Relaxed structures: AlAs0.875Sb0.125/GaAs0.9375Sb0.0625 on GaAs0.5Sb0.5(001)

Each layer is strained to the substrate's lattice, and an alloy is one quasirandom cell.

Bulk AlAs0.875Sb0.125, strained in its (001) plane (AlAs0.875Sb0.125), relaxed in r2SCAN+rVV10:
{"group": "C2", "cell": {"a": 11.76, "b": 11.76, "c": 11.147, "beta": 90.0}, "sites": [["Al", "2a", 0, 0.0012, 0], ["Al", "2a", 0, 0.4869, 0], ["Al", "2b", 0, 0.0018, 0.5], ["Al", "2b", 0, 0.5001, 0.5], ["Al", "4c", 0.0005, 0.2485, 0.7471], ["Al", "4c", 0.0062, 0.756, 0.7425], ["Al", "4c", 0.2435, 0.9951, 0.7402], ["Al", "4c", 0.2439, 0.2556, 0.0072], ["Al", "4c", 0.2491, 0.2491, 0.5021], ["Al", "4c", 0.2495, 0.0005, 0.2508], ["As", "4c", 0.123, 0.1251, 0.1277], ["As", "4c", 0.123, 0.125, 0.6222], ["As", "4c", 0.1249, 0.373, 0.378], ["As", "4c", 0.1249, 0.877, 0.3775], ["As", "4c", 0.1251, 0.8774, 0.8729], ["As", "4c", 0.1255, 0.3725, 0.8714], ["As", "4c", 0.1271, 0.6251, 0.6223], ["Sb", "4c", 0.1265, 0.6251, 0.1273]]}

Bulk GaAs0.9375Sb0.0625, strained in its (001) plane (GaAs0.9375Sb0.0625), relaxed in r2SCAN+rVV10:
{"group": "P-4m2", "cell": {"a": 8.316, "c": 10.995}, "sites": [["As", "1a", 0, 0, 0], ["As", "1b", 0.5, 0.5, 0], ["As", "1c", 0.5, 0.5, 0.5], ["As", "2g", 0, 0.5, 0.0003], ["As", "2g", 0, 0.5, 0.4997], ["As", "8l", 0.2515, 0.2521, 0.7524], ["Ga", "4j", 0, 0.2499, 0.1248], ["Ga", "4j", 0, 0.2608, 0.6314], ["Ga", "4k", 0.2508, 0.5, 0.3747], ["Ga", "4k", 0.2518, 0.5, 0.8774], ["Sb", "1d", 0, 0, 0.5]]}

A superlattice of the two layers (24 Al, 44 As, 24 Ga and 4 Sb atoms), relaxed in r2SCAN:
96
Lattice="8.3156 0 0 0 8.3156 0 0 0 33.2163" pbc="T T T"
Al 4.052 4.161 0.644
Al 0.106 4.171 0.673
Al 4.148 8.31 0.73
Al 0.01 8.303 0.757
As 2.089 4.166 2.133
Sb 6.227 4.168 2.111
As 2.088 8.306 2.126
As 6.228 8.305 2.114
Al 2.091 2.07 3.493
Al 2.086 6.245 3.519
Al 6.225 1.982 3.564
Al 6.231 6.334 3.593
As 0.016 2.062 4.864
As 4.142 2.062 4.918
As 0.017 6.252 4.916
As 4.142 6.253 4.934
Al 0 4.131 6.239
Al 0.015 0.026 6.261
Al 4.144 0.004 6.305
Al 4.159 4.154 6.282
As 2.058 0.022 7.635
As 6.258 0.02 7.638
As 2.059 4.136 7.632
As 6.259 4.136 7.634
Al 1.983 6.25 8.948
Al 2.069 2.064 9.03
Al 6.34 6.235 8.972
Al 6.247 2.079 9.052
As 0.016 2.065 10.424
As 4.141 2.056 10.413
Sb 4.147 6.248 10.429
As 0.02 6.254 10.428
Al 0.009 0.011 11.842
Al 0.094 4.153 11.767
Al 4.152 0.1 11.927
Al 4.05 4.045 11.854
As 2.058 0.022 13.267
As 6.259 0.026 13.262
As 2.049 4.136 13.281
Sb 6.254 4.142 13.277
Al 2.076 6.248 14.631
Al 2.049 2.069 14.672
Al 6.235 6.345 14.713
Al 6.262 1.979 14.758
As 4.136 2.058 16.041
As 0.018 6.26 16.04
As 4.136 6.26 16.027
As 0.02 2.056 16.096
Ga 0 4.17 17.417
Ga 4.156 4.164 17.393
Ga 4.128 8.311 17.433
Ga 0.027 8.302 17.461
As 2.086 4.169 18.78
As 6.228 4.168 18.773
As 2.087 8.308 18.832
As 6.227 8.306 18.782
Ga 6.227 2.08 20.131
Ga 2.089 2.091 20.152
Ga 2.083 6.228 20.179
Ga 6.231 6.236 20.162
As 4.162 2.083 21.528
As 8.312 2.084 21.48
As 4.16 6.233 21.544
As 8.311 6.233 21.531
Ga 4.158 0.003 22.902
Ga 8.314 0.027 22.863
Ga 8.312 4.132 22.87
Ga 4.16 4.155 22.907
As 2.058 0.017 24.252
As 6.257 0.017 24.252
As 2.058 4.141 24.253
As 6.256 4.141 24.253
Ga 1.986 6.236 25.588
Ga 6.329 6.234 25.582
Ga 2.071 2.08 25.659
Ga 6.244 2.081 25.655
As 4.162 2.083 27.034
As 8.311 2.083 27.037
Sb 4.162 6.234 27.038
As 8.311 6.234 27.037
Ga 8.305 0.008 28.408
Ga -0.001 4.151 28.425
Ga 4.17 0.095 28.482
Ga 4.159 4.064 28.498
As 2.062 0.021 29.779
As 6.255 0.021 29.833
As 2.062 4.135 29.829
As 6.254 4.136 29.838
Ga 2.079 6.264 31.142
Ga 2.05 2.05 31.187
Ga 6.266 2.078 31.228
Ga 6.238 6.237 31.189
As 0.025 6.258 32.549
As 4.134 6.256 32.537
As 0.023 2.059 32.605
As 4.135 2.057 32.551
